Relaxed structures from a DFT study of a single Al adatom on Al(111)

They can include metastable forms and reference structures, such as a clean host or a free molecule. Learned potentials proposed many of the starting structures, and made any amorphous part.

A clean slab (Al64), relaxed in r2SCAN+rVV10 with the first 32 atoms held:
64
Lattice="11.284 0 0 5.642 9.7722 0 0 0 22.4" pbc="T T F"
Al 1.411 0.814 2
Al 4.232 0.814 2
Al 7.053 0.814 2
Al 9.874 0.814 2
Al 2.821 3.257 2
Al 5.642 3.257 2
Al 8.463 3.257 2
Al 11.284 3.257 2
Al 4.232 5.701 2
Al 7.053 5.701 2
Al 9.874 5.701 2
Al 12.695 5.701 2
Al 5.642 8.143 2
Al 8.463 8.143 2
Al 11.284 8.143 2
Al 14.105 8.143 2
Al 2.821 1.629 4.303
Al 5.642 1.629 4.303
Al 8.463 1.629 4.303
Al 11.284 1.629 4.303
Al 4.232 4.072 4.303
Al 7.053 4.072 4.303
Al 9.874 4.072 4.303
Al 12.695 4.072 4.303
Al 5.642 6.515 4.303
Al 8.463 6.515 4.303
Al 11.284 6.515 4.303
Al 14.105 6.515 4.303
Al 7.053 8.958 4.303
Al 9.874 8.958 4.303
Al 12.695 8.958 4.303
Al 15.515 8.958 4.303
Al 0 0 6.589
Al 2.821 0 6.589
Al 5.642 0 6.589
Al 8.463 0 6.589
Al 1.411 2.443 6.589
Al 4.231 2.443 6.589
Al 7.053 2.443 6.589
Al 9.873 2.443 6.589
Al 2.821 4.886 6.589
Al 5.642 4.886 6.589
Al 8.463 4.886 6.589
Al 11.284 4.886 6.589
Al 4.232 7.329 6.589
Al 7.053 7.329 6.589
Al 9.874 7.329 6.589
Al 12.695 7.329 6.589
Al 1.411 0.814 8.904
Al 4.232 0.814 8.904
Al 7.053 0.814 8.904
Al 9.874 0.814 8.904
Al 2.821 3.257 8.904
Al 5.642 3.257 8.904
Al 8.463 3.257 8.904
Al 11.284 3.257 8.904
Al 4.232 5.701 8.904
Al 7.053 5.701 8.904
Al 9.874 5.701 8.904
Al 12.695 5.701 8.904
Al 5.642 8.143 8.904
Al 8.463 8.143 8.904
Al 11.284 8.143 8.904
Al 14.105 8.143 8.904

A clean slab (Al64), relaxed in PBEsol with the first 32 atoms held:
64
Lattice="11.3542 0 0 5.6771 9.833 0 0 0 22.5393" pbc="T T F"
Al 1.419 0.819 2.012
Al 4.258 0.819 2.012
Al 7.096 0.819 2.012
Al 9.935 0.819 2.012
Al 2.838 3.278 2.012
Al 5.677 3.278 2.012
Al 8.516 3.278 2.012
Al 11.354 3.278 2.012
Al 4.258 5.736 2.012
Al 7.096 5.736 2.012
Al 9.935 5.736 2.012
Al 12.774 5.736 2.012
Al 5.677 8.194 2.012
Al 8.516 8.194 2.012
Al 11.354 8.194 2.012
Al 14.193 8.194 2.012
Al 2.838 1.639 4.33
Al 5.677 1.639 4.33
Al 8.516 1.639 4.33
Al 11.354 1.639 4.33
Al 4.258 4.097 4.33
Al 7.096 4.097 4.33
Al 9.935 4.097 4.33
Al 12.774 4.097 4.33
Al 5.677 6.555 4.33
Al 8.516 6.555 4.33
Al 11.354 6.555 4.33
Al 14.193 6.555 4.33
Al 7.096 9.014 4.33
Al 9.935 9.014 4.33
Al 12.774 9.014 4.33
Al 15.612 9.014 4.33
Al 0 0 6.617
Al 2.839 0 6.617
Al 5.677 0 6.617
Al 8.516 0 6.617
Al 1.419 2.458 6.617
Al 4.258 2.458 6.617
Al 7.096 2.458 6.617
Al 9.935 2.458 6.617
Al 2.838 4.917 6.617
Al 5.677 4.917 6.617
Al 8.516 4.917 6.617
Al 11.354 4.917 6.617
Al 4.258 7.375 6.617
Al 7.096 7.375 6.617
Al 9.935 7.375 6.617
Al 12.774 7.375 6.617
Al 1.419 0.819 8.941
Al 4.258 0.819 8.941
Al 7.096 0.819 8.941
Al 9.935 0.819 8.941
Al 2.838 3.278 8.941
Al 5.677 3.278 8.941
Al 8.516 3.278 8.941
Al 11.354 3.278 8.941
Al 4.258 5.736 8.941
Al 7.096 5.736 8.941
Al 9.935 5.736 8.941
Al 12.774 5.736 8.941
Al 5.677 8.194 8.941
Al 8.516 8.194 8.941
Al 11.354 8.194 8.941
Al 14.193 8.194 8.941

A clean slab (Al64), relaxed in RPBE with the first 32 atoms held:
64
Lattice="11.4993 0 0 5.7497 9.9587 0 0 0 22.8274" pbc="T T F"
Al 1.437 0.83 2.038
Al 4.312 0.83 2.038
Al 7.187 0.83 2.038
Al 10.062 0.83 2.038
Al 2.875 3.32 2.038
Al 5.75 3.32 2.038
Al 8.625 3.32 2.038
Al 11.499 3.32 2.038
Al 4.312 5.809 2.038
Al 7.187 5.809 2.038
Al 10.062 5.809 2.038
Al 12.937 5.809 2.038
Al 5.75 8.299 2.038
Al 8.624 8.299 2.038
Al 11.499 8.299 2.038
Al 14.374 8.299 2.038
Al 2.875 1.66 4.385
Al 5.75 1.66 4.385
Al 8.625 1.66 4.385
Al 11.499 1.66 4.385
Al 4.312 4.149 4.385
Al 7.187 4.149 4.385
Al 10.062 4.149 4.385
Al 12.937 4.149 4.385
Al 5.75 6.639 4.385
Al 8.624 6.639 4.385
Al 11.499 6.639 4.385
Al 14.374 6.639 4.385
Al 7.187 9.129 4.385
Al 10.062 9.129 4.385
Al 12.937 9.129 4.385
Al 15.812 9.129 4.385
Al 0 0 6.692
Al 2.875 0 6.692
Al 5.75 0 6.692
Al 8.625 0 6.692
Al 1.437 2.49 6.692
Al 4.312 2.49 6.692
Al 7.187 2.49 6.692
Al 10.062 2.49 6.692
Al 2.875 4.979 6.692
Al 5.75 4.979 6.692
Al 8.625 4.979 6.692
Al 11.499 4.979 6.692
Al 4.312 7.469 6.692
Al 7.187 7.469 6.692
Al 10.062 7.469 6.692
Al 12.937 7.469 6.692
Al 1.437 0.83 9.043
Al 4.312 0.83 9.043
Al 7.187 0.83 9.043
Al 10.062 0.83 9.043
Al 2.875 3.32 9.043
Al 5.75 3.32 9.043
Al 8.625 3.32 9.043
Al 11.499 3.32 9.043
Al 4.312 5.809 9.043
Al 7.187 5.809 9.043
Al 10.062 5.809 9.043
Al 12.937 5.809 9.043
Al 5.75 8.299 9.043
Al 8.624 8.299 9.043
Al 11.499 8.299 9.043
Al 14.374 8.299 9.043
